Relaxed surfaces of PdCu3Al8 (Pm-3m)

Miller indices refer to the conventional cell with roughly a = 5.8 Å. A slab's termination, or an adsorbate's site, needn't be the most stable one. Unless it was free, the lattice is the bulk crystal's, which may come from another functional.

A (111) slab (32 Al, 12 Cu and 4 Pd atoms), relaxed in r2SCAN:
48
Lattice="8.1714 0 0 4.0857 7.0767 0 0 0 25.9798" pbc="T T F"
Al 1.999 1.154 7.35
Al 6.173 1.154 7.35
Al 8.171 4.718 7.372
Al 4.086 4.769 7.35
Pd 4.086 2.359 7.977
Cu 8.171 2.365 8.001
Cu 6.134 5.894 8.001
Cu 10.209 5.894 8.001
Al 0 0 8.782
Al 6.154 3.553 8.806
Al 10.189 3.553 8.806
Al 8.171 7.047 8.806
Al 4.086 2.359 10.495
Al 8.171 2.394 10.473
Al 6.159 5.88 10.473
Al 10.184 5.88 10.473
Cu 4.086 0.004 11.33
Cu 2.046 3.536 11.33
Cu 6.125 3.536 11.33
Pd 0 0 11.35
Al 8.171 4.718 12.101
Al 2.082 1.202 12.152
Al 6.089 1.202 12.152
Al 4.086 4.673 12.152
Al 4.086 0.045 13.827
Al 2.082 3.516 13.827
Al 6.089 3.516 13.827
Al 0 0 13.879
Cu 2.046 1.181 14.65
Cu 6.125 1.181 14.65
Cu 4.086 4.714 14.65
Pd 8.171 4.718 14.629
Al 8.171 2.324 15.507
Al 4.086 2.359 15.485
Al 6.099 5.915 15.507
Al 10.244 5.915 15.507
Al 2.017 1.165 17.173
Al 6.154 1.165 17.173
Al 4.086 4.747 17.173
Al 8.171 4.718 17.198
Pd 4.086 2.359 18.003
Cu 8.171 2.353 17.979
Cu 6.124 5.9 17.979
Cu 10.219 5.9 17.979
Al 0 0 18.608
Al 6.173 3.564 18.629
Al 10.17 3.564 18.629
Al 8.171 7.026 18.629

A (110) slab (24 Al, 9 Cu and 3 Pd atoms), relaxed in r2SCAN with the first 12 atoms held:
36
Lattice="5.7781 0 0 0 8.1714 0 0 0 24.5236" pbc="T T F"
Pd 0 0 11.226
Al 1.465 2.072 11.226
Al 4.313 2.072 11.226
Cu 0 4.086 11.226
Al 1.465 6.099 11.226
Al 4.313 6.099 11.226
Al 1.465 4.086 13.239
Al 4.313 4.086 13.239
Al 1.465 0 13.298
Al 4.313 0 13.298
Cu 2.889 2.043 13.269
Cu 2.889 6.129 13.269
Pd 0 4.086 7.137
Cu 0 0 7.17
Al 1.437 2.009 7.2
Al 4.341 2.009 7.2
Al 1.437 6.162 7.2
Al 4.341 6.162 7.2
Al 1.469 0 9.163
Al 4.309 0 9.163
Cu 2.889 2.054 9.189
Al 1.445 4.086 9.181
Al 4.333 4.086 9.181
Cu 2.889 6.117 9.189
Cu 0 0 15.314
Al 1.461 2.016 15.31
Al 4.317 2.016 15.31
Pd 0 4.086 15.318
Al 1.461 6.155 15.31
Al 4.317 6.155 15.31
Al 1.475 0 17.293
Al 4.303 0 17.293
Cu 2.889 2.026 17.316
Al 1.519 4.086 17.304
Al 4.259 4.086 17.304
Cu 2.889 6.145 17.316

A (221) slab (48 Al, 18 Cu and 6 Pd atoms), relaxed in r2SCAN with the first 28 atoms held:
72
Lattice="8.1714 0 0 4.0857 12.2572 0 0 0 25.8637" pbc="T T F"
Al 2.072 4.105 11.02
Al 6.099 4.105 11.02
Al 4.086 10.224 11.047
Al 8.171 10.244 10.992
Cu 6.129 11.576 11.494
Cu 10.214 11.576 11.494
Al 4.086 0.671 11.941
Al 8.171 0.652 11.996
Al 6.099 6.79 11.969
Al 10.244 6.79 11.969
Cu 4.086 8.171 12.457
Pd 8.171 8.171 12.457
Al 4.086 3.434 12.918
Al 6.099 9.553 12.946
Al 10.244 9.553 12.946
Al 8.171 3.415 12.973
Cu 2.043 4.767 13.42
Cu 6.129 4.767 13.42
Al 4.086 6.119 13.867
Al 8.171 6.099 13.922
Al 6.099 12.238 13.895
Al 10.244 12.238 13.895
Pd 4.086 1.362 14.383
Cu 8.171 1.362 14.383
Al 4.086 8.882 14.844
Al 2.014 2.743 14.872
Al 6.158 2.743 14.872
Al 8.171 8.862 14.899
Al 8.169 11.749 7.43
Al 4.087 11.778 7.436
Cu 2.053 0.801 7.699
Cu 6.117 0.798 7.698
Al 8.171 2.156 8.101
Al 4.085 2.161 8.153
Al 6.155 8.22 8.378
Al 10.186 8.22 8.382
Pd 4.085 9.563 8.619
Cu 8.17 9.565 8.609
Al 4.086 4.758 9.13
Al 8.17 4.794 9.1
Al 6.152 10.938 9.056
Al 10.189 10.937 9.058
Cu 2.047 6.088 9.57
Cu 6.123 6.088 9.569
Al 4.084 7.415 10.03
Al 8.171 7.417 9.983
Al 2.074 1.362 10.058
Al 6.098 1.362 10.061
Cu 4.087 2.725 10.561
Pd 8.172 2.72 10.558
Cu 6.121 10.216 15.313
Cu 10.221 10.216 15.313
Al 8.17 11.524 15.833
Al 4.085 11.56 15.818
Al 2.019 5.463 15.855
Al 6.152 5.465 15.853
Pd 4.085 6.832 16.299
Cu 8.171 6.83 16.309
Al 8.172 2.011 16.823
Al 6.165 8.183 16.758
Al 10.177 8.183 16.761
Al 4.085 2.033 16.851
Cu 2.034 3.373 17.261
Cu 6.138 3.373 17.26
Al 4.085 4.663 17.529
Al 8.172 4.679 17.495
Al 6.169 10.784 17.709
Al 10.17 10.784 17.709
Pd 4.085 12.157 18.231
Cu 8.17 12.164 18.192
Al 2.076 1.246 18.487
Al 6.095 1.244 18.486

A (100) slab (16 Al, 6 Cu and 2 Pd atoms), relaxed in r2SCAN with the first 12 atoms held:
24
Lattice="5.7781 0 0 0 5.7781 0 0 0 24.4123" pbc="T T F"
Pd 0 0 10.029
Cu 2.889 2.889 10.029
Al 1.465 1.465 11.494
Al 4.313 1.465 11.494
Al 1.465 4.313 11.494
Al 4.313 4.313 11.494
Cu 2.889 0 12.918
Cu 0 2.889 12.918
Al 1.465 1.465 14.342
Al 4.313 1.465 14.342
Al 1.465 4.313 14.342
Al 4.313 4.313 14.342
Cu 2.889 0 7.268
Cu 0 2.889 7.268
Al 1.469 1.469 8.577
Al 4.309 1.469 8.577
Al 1.469 4.309 8.577
Al 4.309 4.309 8.577
Pd 0 0 15.9
Cu 2.889 2.889 15.861
Al 1.897 1.047 17.111
Al 4.731 1.897 17.111
Al 1.047 3.881 17.111
Al 3.881 4.731 17.111
